Relaxed structures: Fm-3m RbF(100) on Pnma Sb2Se3(100)

3 cells of RbF(100) on 1 of Sb2Se3(100), with [011] along [010]; the film is strained by +1.0% and −1.8% in the plane and +0.4% along its normal. The learned potential PET-MAD placed the film on the substrate, for up to three pairs of terminations. DFT then relaxed up to 6 Å on each side of the interface, with the rest of the substrate held and the rest of the film rigid, and the same atoms of each slab alone.

The interface (21 F, 21 Rb, 16 Sb and 24 Se atoms), relaxed in r2SCAN+rVV10:
82
Lattice="3.9915 0 0 0 11.6356 0 0 0 56" pbc="T T F"
Se 0.994 2.22 6.545
Sb 2.986 0.526 7.418
Se 2.988 5.281 7.363
Se 0.998 10.084 8.541
Sb 0.992 4.043 8.607
Sb 2.988 7.879 9.524
Se 2.992 1.492 9.796
Se 0.994 6.416 10.627
Sb 0.993 11.212 10.87
Se 2.994 9.385 11.695
Se 0.998 3.567 12.65
Sb 2.994 5.378 13.429
Se 2.994 0.633 13.641
Se 0.998 7.304 14.53
Sb 0.998 1.996 14.811
Sb 2.994 9.64 15.53
Se 2.994 4.331 15.811
Se 0.998 11.002 16.7
Sb 0.998 6.258 16.912
Se 2.994 8.068 17.692
Se 0.998 2.251 18.646
Sb 2.994 0.44 19.425
Se 2.994 5.184 19.637
Se 0.998 10.149 20.527
Sb 0.998 3.822 20.807
Sb 2.994 7.814 21.527
Se 2.994 1.487 21.807
Se 0.998 6.451 22.697
Sb 0.998 11.196 22.909
Se 2.994 9.385 23.688
Se 1.008 3.583 24.632
Sb 3.005 5.412 25.443
Se 3.003 0.632 25.661
Se 1.008 7.306 26.55
Sb 1.008 2.042 26.784
Sb 3.003 9.804 27.678
Se 3.003 4.321 27.792
Sb 1.006 6.318 28.925
Se 1.007 11.08 28.904
Se 3.001 8.065 29.724
F 2.986 6.336 32.528
Rb 0.991 0.531 32.562
F 2.986 2.486 32.626
Rb 0.99 4.389 32.596
Rb 0.995 8.346 32.682
F 2.988 10.249 32.705
F 1 0.555 35.374
Rb 2.995 2.479 35.402
F 1 4.436 35.359
Rb 2.997 6.36 35.394
F 1.001 8.292 35.408
Rb 2.997 10.261 35.44
Rb 1.01 0.565 38.205
F 3.006 2.504 38.205
Rb 1.01 4.444 38.205
F 3.006 6.383 38.205
Rb 1.01 8.322 38.205
F 3.006 10.261 38.205
F 1.01 0.565 41.011
Rb 3.006 2.504 41.011
F 1.01 4.444 41.011
Rb 3.006 6.383 41.011
F 1.01 8.322 41.011
Rb 3.006 10.261 41.011
Rb 1.01 0.565 43.818
F 3.006 2.504 43.818
Rb 1.01 4.444 43.818
F 3.006 6.383 43.818
Rb 1.01 8.322 43.818
F 3.006 10.261 43.818
Rb 3.014 2.513 46.619
Rb 3.014 6.391 46.619
Rb 3.014 10.27 46.619
F 1.013 0.572 46.652
F 1.013 4.451 46.652
F 1.013 8.329 46.652
Rb 1.01 0.567 49.435
F 3.006 2.505 49.379
Rb 1.01 4.445 49.435
F 3.006 6.384 49.379
Rb 1.01 8.324 49.435
F 3.006 10.262 49.379

The strained slab of Fm-3m RbF(100) alone (21 F and 21 Rb atoms), relaxed in r2SCAN+rVV10:
42
Lattice="3.9915 0 0 0 11.6356 0 0 0 30.24" pbc="T T F"
Rb 1.022 0.578 6.695
Rb 1.022 4.457 6.695
Rb 1.022 8.335 6.695
F 3.017 2.518 6.752
F 3.017 6.396 6.752
F 3.017 10.275 6.752
F 1.021 0.579 9.484
Rb 3.018 2.517 9.514
F 1.021 4.458 9.484
Rb 3.018 6.396 9.514
F 1.021 8.336 9.484
Rb 3.018 10.274 9.514
Rb 1.022 0.577 12.315
F 3.018 2.516 12.315
Rb 1.022 4.455 12.315
F 3.018 6.394 12.315
Rb 1.022 8.334 12.315
F 3.018 10.273 12.315
F 1.022 0.577 15.121
Rb 3.018 2.516 15.121
F 1.022 4.455 15.121
Rb 3.018 6.394 15.121
F 1.022 8.334 15.121
Rb 3.018 10.273 15.121
Rb 1.022 0.577 17.927
F 3.018 2.516 17.927
Rb 1.022 4.455 17.927
F 3.018 6.394 17.927
Rb 1.022 8.334 17.927
F 3.018 10.273 17.927
Rb 3.027 2.524 20.729
Rb 3.027 6.403 20.729
Rb 3.027 10.281 20.729
F 1.025 0.584 20.763
F 1.025 4.462 20.763
F 1.025 8.341 20.763
Rb 1.022 0.578 23.545
F 3.018 2.517 23.489
Rb 1.022 4.457 23.545
F 3.018 6.396 23.489
Rb 1.022 8.335 23.545
F 3.018 10.274 23.489
